Relaxed structures: amorphous Ta50Ti20Te30 oxide

A learned potential made each cell by melting and quenching, and DFT then relaxed it at 0 K.

A cell of the glass, with its volume free (O70Ta16Te9Ti6), relaxed in r2SCAN+rVV10:
101
Lattice="11.2442 0 0 0 11.2442 0 0 0 11.2442" pbc="T T T"
O 9.281 10.58 0.029
Ta 7.635 0.534 0.135
Te 10.705 2.757 0.166
O 2.701 6.046 0.228
O 8.363 5.728 0.264
O 10.954 6.805 0.433
O 6.497 10.276 0.573
Ti 4.37 5.424 0.823
Ta 10.575 9.557 1.121
Ta 5.58 8.742 1.243
Ta 1.384 6.721 1.409
O 5.2 6.8 1.592
O 3.928 9.451 1.576
O 1.032 8.794 1.737
O 3.853 3.938 1.755
O 6.314 4.147 1.841
O 9.765 4.113 1.807
O 9.185 8.682 1.915
O 10.836 11.156 2.007
O 7.764 0.831 2.056
Ta 7.978 5.038 2.103
Te 5.149 2.569 2.258
O 1.013 5.304 2.449
O 0.559 2.48 2.819
O 7.888 6.701 2.825
O 2.697 7.344 2.762
O 6.451 8.831 2.919
Ta 2.594 9.305 3.11
O 1.987 11.143 3.066
Ta 0.378 0.765 3.606
Te 10.343 3.66 3.64
O 9.648 1.838 3.727
Ta 8.43 8.399 3.724
O 6.509 2.271 3.757
O 4.108 2.555 3.839
O 8.428 4.268 3.798
Ti 7.86 0.908 3.903
Te 2.726 5.379 4.239
O 8.138 10.264 4.188
O 10.204 8.105 4.319
O 4.069 9.532 4.306
O 1.497 8.943 4.58
O 10.553 10.817 4.735
O 5.947 0.231 4.8
O 1.769 3.874 4.869
O 1.227 6.321 4.891
Te 5.736 9.629 5.143
Ti 5.172 2.069 5.348
O 7.793 7.545 5.343
O 0.907 1.482 5.388
O 3.935 5.817 5.73
Ta 0.37 7.837 5.674
O 3.433 0.946 5.819
O 8.164 1.663 5.832
O 6.259 3.495 5.959
O 3.909 3.349 6.202
Ta 2.137 2.624 6.29
O 9.655 4.271 6.423
O 10.154 6.844 6.595
Te 10.39 11.041 6.651
Ti 5.162 4.886 6.837
O 0.135 9.437 6.816
Ta 8.067 3.2 6.868
O 7.28 5.306 6.854
O 4.94 9.886 6.887
Te 8.341 6.913 7.119
O 1.674 7.454 7.173
O 5.388 1.44 7.343
O 1.066 3.784 7.445
O 8.95 9.955 7.392
Ta 3.886 0.102 7.478
O 2.36 10.272 7.934
O 2.474 1.681 8.039
Ta 10.579 4.223 8.139
O 5.123 6.572 8.065
O 9.66 2.63 8.207
O 4.853 3.98 8.357
O 7.167 2.904 8.516
O 9.15 5.61 8.639
Te 2.117 6.537 8.715
O 10.904 10.876 8.872
O 0.359 5.982 9.047
Ta 5.427 2.31 9.152
O 4.315 0.57 9.335
Ta 1.304 9.9 9.446
Ta 9.241 9.851 9.392
O 7.713 10.932 9.53
Te 6.241 6.571 9.58
O 8.93 7.998 9.759
O 2.09 8.135 9.755
Ti 2.539 1.62 9.89
O 0.834 2.28 10.106
O 10.364 4.257 10.298
O 3.8 2.771 10.351
Ti 9.698 6.271 10.417
O 5.59 8.039 10.546
O 11.045 9.144 10.512
O 5.347 5.209 10.551
O 2.032 11.086 10.618
O 6.34 1.807 10.799
O 9.076 1.927 11.006

A cell of the glass, with its volume free (O72Ta16Te10Ti6), relaxed in r2SCAN+rVV10:
104
Lattice="11.2438 0 0 0 11.2438 0 0 0 11.2438" pbc="T T T"
O 10.796 0.247 0.266
O 5.255 1.658 0.398
O 5.109 6.602 0.6
O 9.114 6.985 0.675
O 1.12 4.91 0.772
O 8.975 2.332 0.934
O 3.026 10.749 0.977
Ta 2.545 3.775 1.183
O 7.247 5.001 1.152
Ta 10.949 6.207 1.183
O 7.84 10.149 1.252
Te 3.557 8.993 1.354
O 9.972 4.658 1.589
O 5.418 9.286 1.598
Ta 10.348 1.431 1.821
O 4.442 4.189 1.844
O 0.712 2.277 1.851
O 3.277 1.968 2.191
Ti 8.48 3.781 2.16
Ti 5.349 2.053 2.312
Ta 5.506 5.745 2.311
O 1.11 7.134 2.257
O 6.893 2.884 2.454
O 5.894 0.354 2.72
O 7.059 7.025 2.804
O 10.079 6.85 2.98
Ta 6.791 10.001 2.957
O 10.221 11.222 3.044
O 2.118 4.181 3.067
O 4.299 6.899 3.124
Te 2.189 0.791 3.168
O 3.082 9.184 3.2
O 9.608 2.634 3.416
O 8.559 8.914 3.623
O 8.523 4.833 3.877
Ta 8.407 6.793 4.041
Ta 0.515 7.315 4.041
O 0.191 9.218 4.023
O 4.857 2.465 4.068
O 5.933 4.998 4.07
O 5.766 9.004 4.221
O 3.602 0.225 4.277
O 7.82 11.107 4.328
Te 9.777 10.123 4.533
O 1.721 2.024 4.576
O 0.429 5.443 4.557
Ta 4.082 8.237 4.617
Ta 1.596 3.954 4.834
O 2.242 7.319 5.024
Ta 9.169 3.316 5.207
Ta 5.182 3.775 5.279
O 7.266 2.83 5.427
O 3.398 4.549 5.364
O 10.024 7.523 5.361
O 5.702 0.147 5.738
O 9.279 1.457 5.819
O 7.588 6.918 5.812
O 11.127 3.204 5.852
O 4.649 6.869 5.895
O 3.742 9.56 6.041
Ta 7.481 0.83 6.122
Te 3.922 0.356 6.217
O 9.48 5.034 6.222
O 4.683 2.379 6.66
Ti 2.674 6.291 6.7
O 1.564 4.752 6.888
O 5.931 4.554 7.037
Ta 9.35 6.843 7.101
O 8.124 10.519 7.111
Ta 5.996 6.502 7.473
O 1.558 7.391 7.537
Ta 11.037 4.159 7.625
O 6.899 1.558 7.797
O 9.144 3.37 7.848
O 5.728 8.392 7.78
O 3.906 6.319 8.102
O 9.848 8.479 8.052
Ti 5.781 2.928 8.194
O 10.74 6.012 8.208
O 7.838 6.534 8.192
O 4.603 10.887 8.31
Te 4.053 9.088 8.391
Ti 8.926 10.03 8.626
O 10.419 11.215 8.682
O 0.225 3.159 9.043
O 4.376 2.532 9.251
O 5.78 5.884 9.33
Ti 0.797 7.625 9.291
O 6.977 3.382 9.612
Te 8.793 2.918 9.662
O 0.882 9.471 9.848
Te 0.559 0.073 9.922
O 8.164 0.15 9.922
O 7.857 8.929 9.872
O 2.368 7.172 10.026
O 4.599 8.535 10.144
Ta 4.114 6.339 10.221
O 9.102 4.742 10.291
Te 3.844 1.214 10.515
O 11.164 6.925 10.672
Te 6.933 10.285 10.826
O 3.418 4.77 10.89
Te 7.847 6.116 10.895
O 2.43 2.329 11.079

A cell of the glass, with its volume free (O72Ta16Te9Ti7), relaxed in r2SCAN+rVV10:
104
Lattice="11.4715 0 0 0 11.4715 0 0 0 11.4715" pbc="T T T"
Te 2.199 8.434 0.143
O 2.626 1.671 0.197
O 3.437 4.235 0.219
O 0.658 11.123 0.313
O 0.53 4.792 0.399
O 8.609 6.695 0.424
O 9.444 1.392 0.635
Ta 8.923 3.215 0.567
Ta 5.215 3.993 0.803
Ti 1.709 3.615 0.851
O 3.519 7.341 0.911
O 7.205 3.577 1.001
O 6.658 10.556 1.162
O 0.498 2.053 1.292
O 5.836 5.947 1.489
O 11.014 7.118 1.593
Te 1.488 0.51 1.777
O 1.439 8.838 1.798
O 9.867 3.912 2.049
Ti 4.583 7.134 2.413
O 4.875 3.518 2.567
O 2.147 3.809 2.595
O 7.601 8.596 2.7
O 8.655 11.143 2.925
O 0.089 0.059 3.048
Te 6.897 10.407 3.004
Ti 0.392 7.818 3.163
O 3.684 5.939 3.272
O 4.395 8.711 3.339
O 8.836 6.112 3.409
Ta 10.215 4.71 3.761
O 0.077 6.136 3.819
O 10.49 8.956 3.8
Ti 10.162 10.748 3.845
Ta 3.521 4.054 3.9
O 6.33 6.936 4.219
Te 8.127 7.618 4.307
O 0.041 3.472 4.443
O 1.732 8.241 4.376
O 3.383 2.204 4.587
O 8.766 3.569 4.586
O 2.989 10.924 4.614
Ta 3.462 9.093 5.033
O 7.492 9.763 5.085
O 5.015 4.553 5.196
O 2.341 4.606 5.32
O 9.848 11.418 5.547
O 4.053 7.232 5.728
Ta 2.552 0.973 5.75
O 10.36 5.095 5.912
Ta 5.533 6.203 5.871
O 0.953 11.295 6.05
Ta 0.731 4.185 6.127
O 4.91 9.706 6.089
O 7.654 5.646 6.151
O 1.335 2.36 6.426
Ta 8.7 3.985 6.396
O 6.464 0.433 6.605
Te 0.723 8.159 6.658
O 2.367 9.033 6.714
Ta 6.668 9.996 6.838
O 1.188 6.231 6.858
O 6.783 7.911 6.854
Te 5.442 2.089 6.974
Te 10.918 0.234 7.061
O 7.3 2.911 7.104
O 3.743 0.864 7.154
O 10.007 2.943 7.451
O 5.695 5.76 7.783
O 11.021 9.962 7.777
Ta 7.902 6.695 7.897
O 8.357 10.188 7.864
O 9.38 7.784 8.012
O 0.65 4.237 8.17
O 8.866 5.003 8.271
O 4.339 3.439 8.365
O 0.931 7.957 8.55
O 5.946 1.619 8.799
Ti 1.277 6.167 8.813
O 5.955 9.983 8.828
Te 7.861 1.257 8.966
Ta 10.398 3.939 9.128
Ti 4.622 5.013 9.064
O 3.052 5.884 9.155
Ta 9.586 9.395 9.246
O 11.039 5.79 9.529
O 7.213 6.952 9.577
O 8.512 2.781 9.916
O 10.132 11.214 9.898
O 11.177 2.421 10.085
Te 3.972 1.324 10.366
O 8.091 9.409 10.361
O 7.291 0.409 10.523
O 10.376 8.175 10.496
O 5.783 5.141 10.617
Ta 6.326 10.157 10.673
O 9.626 4.624 10.941
O 1.2 7.007 10.943
O 4.519 11.109 10.979
Ti 10.853 0.904 11.083
O 5.262 2.286 11.352
Ta 10.593 6.48 11.417
Ta 6.825 6.731 11.422
O 5.901 8.347 11.453

A cell of the glass, with its volume free (O72Ta16Te10Ti6), relaxed in r2SCAN+rVV10:
104
Lattice="11.3575 0 0 0 11.3575 0 0 0 11.3575" pbc="T T T"
O 6.95 2.648 0.039
Ta 5.137 3.121 0.049
O 2.075 0.108 0.08
Ti 2.034 6.912 0.197
Ta 0.877 10.023 0.244
O 0.676 5.686 0.463
O 4.603 1.143 0.558
O 9.572 3.617 0.586
O 8.489 10.759 0.569
Ta 2.531 1.818 0.894
O 0.971 2.833 0.886
O 3.375 5.959 0.87
Te 5.351 10.803 1.036
O 6.473 7.421 1.126
O 2.086 8.513 1.179
O 5.706 4.609 1.309
O 3.708 3.387 1.398
Ta 11.101 4.277 1.365
Te 7.138 5.879 1.809
O 3.899 9.987 1.844
O 11.296 10.133 1.796
Ta 4.037 5.208 2.505
O 10.23 5.632 2.485
O 2.57 1.219 2.6
O 5.68 0.503 2.871
O 8.914 0.977 3.001
O 10.788 3.339 3.066
O 2.238 4.883 3.115
O 3.819 7.094 3.109
Te 8.107 10.628 3.054
Ta 2.934 8.814 3.173
O 5.929 5.774 3.391
O 1.036 8.307 3.412
O 9.489 9.456 3.74
Ti 0.191 9.873 3.718
O 0.166 0.568 3.796
O 8.017 4.251 3.771
O 4.553 3.797 3.89
O 2.062 10.395 3.967
Ti 10.188 1.777 4.103
Ta 9.855 4.877 4.229
O 4.665 9.682 4.294
Ti 2.054 0.958 4.411
O 1.538 2.685 4.573
Ta 6.304 3.996 4.603
O 7.311 10.905 4.746
Ta 5.363 11.342 4.653
O 9.338 6.608 4.938
Ta 1.901 4.468 4.978
O 3.739 0.905 5.099
O 0.284 5.313 5.073
O 2.883 8.148 5.167
O 6.405 2.212 5.331
O 9.886 3.278 5.318
Ti 9.56 8.34 5.481
O 9.717 0.712 5.577
O 3.388 5.556 5.615
Te 4.42 7.175 5.584
O 11.091 9.583 5.579
O 6.358 5.009 6.117
O 7.958 8.813 6.101
O 1.247 0.407 6.316
O 5.677 0.151 6.752
O 1.727 3.748 6.862
Te 2.031 9.888 6.949
Ta 10.729 0.21 7.019
Te 6.622 1.701 7.353
O 4.111 7.221 7.446
O 9.903 8.024 7.365
O 5.241 3.113 7.562
O 1.639 8.069 7.743
O 10.852 1.882 7.847
O 6.035 9.122 7.794
Te 11.169 3.846 7.915
O 9.202 10.721 7.863
Ta 8.001 9.046 8.028
O 0.458 10.098 8.093
O 3.37 10.472 8.233
Te 5.869 4.834 8.28
Ti 2.619 6.456 8.325
O 3.48 4.707 8.435
O 0.734 6.06 8.384
Te 2.824 2.912 8.46
O 7.472 3.82 8.647
Ta 11.25 7.874 8.74
Ta 5.241 10.545 8.798
O 5.679 1.063 9.021
O 7.598 7.35 8.993
O 1.147 3.38 9.259
O 10.038 3.895 9.437
O 7.3 10.36 9.399
O 9.444 8.993 9.632
O 10.154 6.544 9.727
O 8.783 1.518 9.915
O 2.908 7.029 9.935
O 5.338 4.39 10.078
Ta 8.474 3.376 10.347
Ta 9.037 11.004 10.256
O 3.392 2.627 10.373
O 0.669 8.427 10.448
Te 8.617 7.167 10.594
O 4.789 10.139 10.57
O 10.931 10.946 10.571
O 7.915 5.356 10.87

A cell of the glass, with its volume free (O70Ta16Te9Ti6), relaxed in r2SCAN+rVV10:
101
Lattice="11.0266 0 0 0 11.0266 0 0 0 11.0266" pbc="T T T"
O 8.474 1.894 0.002
O 4.272 5.373 0.069
Ti 2.035 10.862 0.05
O 3.362 9.645 0.228
O 6.698 10.613 0.423
Te 6.022 6.002 0.608
O 1.881 6.691 0.574
O 6.78 4.213 0.794
O 1.983 3.752 0.855
O 5.37 8.221 1.099
O 9.188 9.754 1.121
Ta 8.055 0.559 1.385
O 8.261 6.957 1.4
O 1.075 9.229 1.413
O 10.435 4.301 1.574
O 1.492 0.792 1.7
Ta 2.971 2.177 1.784
O 6.732 1.823 1.905
Ti 10.956 10.63 1.903
O 9.792 1.196 2.147
O 4.518 3.252 2.153
Ta 1.458 7.48 2.215
O 5.503 6.045 2.419
O 10.642 7.081 2.514
O 3.978 0.749 2.611
Ti 0.866 4.27 2.853
O 1.827 5.691 3.03
Te 6.22 3.211 3.066
Ti 5.156 7.844 3.104
O 3.098 8.015 3.129
Ta 8.853 6.9 3.218
O 7.957 10.979 3.239
O 2.037 2.886 3.339
O 7.08 7.828 3.549
O 5.615 9.77 3.475
O 8.478 5.113 3.633
O 10.699 10.392 3.594
O 8.61 2.66 4.094
Ta 9.641 0.965 4.317
O 9.192 8.573 4.251
Ta 4.525 0.302 4.363
O 5.725 1.931 4.368
O 11.02 4.095 4.455
Ta 7.403 9.563 4.526
O 0.39 1.41 4.744
O 1.064 7.847 4.672
O 3.165 10.075 4.741
O 4.77 7.626 4.845
Ta 9.263 4.188 5.244
O 9.746 6.379 5.197
O 3.301 1.49 5.339
Ta 2.979 8.274 5.302
Ti 1.798 2.416 5.369
O 8.708 10.844 5.511
O 5.978 10.665 5.701
Te 10.558 7.984 5.856
O 2.29 4.127 6.042
O 7.546 4.574 6.108
O 9.519 2.281 6.163
O 7.373 8.617 6.207
O 3.001 6.699 6.428
O 1.706 8.956 6.855
O 4.192 9.14 6.925
Te 7.014 1.215 6.964
O 4.907 4.649 7.083
O 1.191 2.175 7.168
O 10.072 4.379 7.258
O 5.237 1.741 7.418
Ta 3.121 5.083 7.363
O 5.85 7.112 7.436
Ta 5.982 9.095 7.415
Ta 6.633 5.466 7.509
O 0.024 6.812 7.463
O 10.378 0.33 7.816
Te 10.481 2.254 7.821
O 7.027 10.691 8.038
O 8.353 6.286 8.109
O 7.746 2.316 8.463
Te 2.43 8.761 8.588
Ta 10.052 5.825 8.678
O 2.492 6.337 8.916
Te 4.076 1.588 8.987
O 2.988 3.942 9.041
O 1.994 10.687 9.128
O 6.56 4.718 9.244
Ti 10.826 10.247 9.204
O 0.7 8.587 9.316
O 5.848 8.613 9.362
O 4.731 10.899 9.376
O 9.216 9.494 9.46
O 0.447 4.786 9.91
O 9.064 4.218 10.034
O 5.474 2.329 10.097
Ta 7.201 3.122 10.144
O 9.828 7.022 10.273
Ta 2.503 5.179 10.486
O 0.098 0.079 10.775
Te 8.558 8.309 10.849
Ta 5.235 9.601 10.815
O 3.114 1.4 10.971
Te 10.539 3.399 10.974

A cell of the glass, with its volume free (O67Ta14Te9Ti7), relaxed in r2SCAN+rVV10:
97
Lattice="11.2877 0 0 0 11.2877 0 0 0 11.2877" pbc="T T T"
Te 9.204 1.411 0.043
O 10.381 9.648 0.061
O 8.061 2.93 0.261
O 4.763 10.858 0.299
Ta 8.179 6.839 0.441
O 7.761 0.277 0.481
O 1.868 1.447 0.516
O 4.308 5.458 0.633
O 4.628 8.118 0.59
Te 3.044 7.089 0.799
O 9.21 5.426 1.096
O 4.452 2.085 1.174
O 6.615 9.568 1.577
O 8.884 8.237 1.737
O 9.922 1.881 1.752
Ta 10.656 9.21 1.905
Ti 2.73 1.923 1.985
O 7.056 6.714 2.127
O 0.411 7.614 2.131
O 9.402 10.787 2.348
Te 7.465 10.982 2.436
O 2.787 3.719 2.525
O 0.554 10.568 2.545
O 7.44 3.911 2.771
Te 9.376 4.358 2.772
Ti 10.92 0.813 2.972
O 0.999 2.106 3.077
O 3.304 0.539 3.185
O 0.366 5.094 3.522
Ta 7.963 7.715 3.457
Te 5.839 4.097 3.733
O 9.189 6.102 3.666
O 10.089 8.496 3.814
Ti 1.635 3.761 3.91
O 7.86 9.707 3.892
Ta 0.023 6.988 3.976
O 5.751 2.241 4.218
O 6.146 7.994 4.285
O 10.319 0.995 4.644
O 5.611 10.837 4.565
Ta 4.291 0.993 4.677
O 9.414 3.716 4.668
O 1.648 7.421 4.705
O 3.137 2.572 4.857
O 2.527 4.918 5.311
O 6.541 4.472 5.413
Ta 6.533 9.456 5.448
O 0.809 2.968 5.619
O 8.076 7.728 5.598
Ta 10.221 2.529 5.845
O 10.655 6.759 5.915
O 8.108 2.215 6.348
O 3.893 0.45 6.435
O 7.854 10.54 6.46
Te 2.117 6.412 6.572
O 3.921 6.984 6.624
Ta 2.729 3.281 6.691
Ti 6.48 3.097 6.808
Te 9.003 6.589 6.783
O 5.326 9.474 6.93
O 4.587 3.14 6.959
O 10.354 3.944 7.243
O 10.063 1.344 7.49
Ta 8.213 0.616 7.707
O 6.289 1.229 7.675
O 2.494 4.838 7.786
O 2.02 2.11 7.958
O 9.011 7.961 8.045
Ti 4.174 8.337 7.965
Ti 4.739 0.051 8.129
O 6.951 4.171 8.125
O 2.338 7.969 8.338
O 3.418 10.065 8.585
Ti 10.029 3.097 8.762
O 11.242 9.082 8.914
O 8.784 10.676 9.082
O 8.318 2.141 9.19
O 5.128 8.048 9.413
O 5.917 10.567 9.368
O 3.972 1.216 9.546
Ta 1.724 9.415 9.491
O 9.262 4.507 9.587
O 1.414 0.008 9.66
Ta 9.512 8.949 9.703
Ta 1.854 1.852 9.888
O 0.105 2.591 9.883
Ta 7.44 4.007 10.008
Te 4.004 4.933 10.102
O 2.789 3.526 10.36
O 5.552 3.492 10.367
O 2.494 6.282 10.46
O 7.035 5.754 10.609
O 9.654 7.238 10.577
O 7.574 8.614 10.638
Ta 5.773 9.317 10.91
Te 5.321 1.327 10.984
O 2.093 8.763 11.177
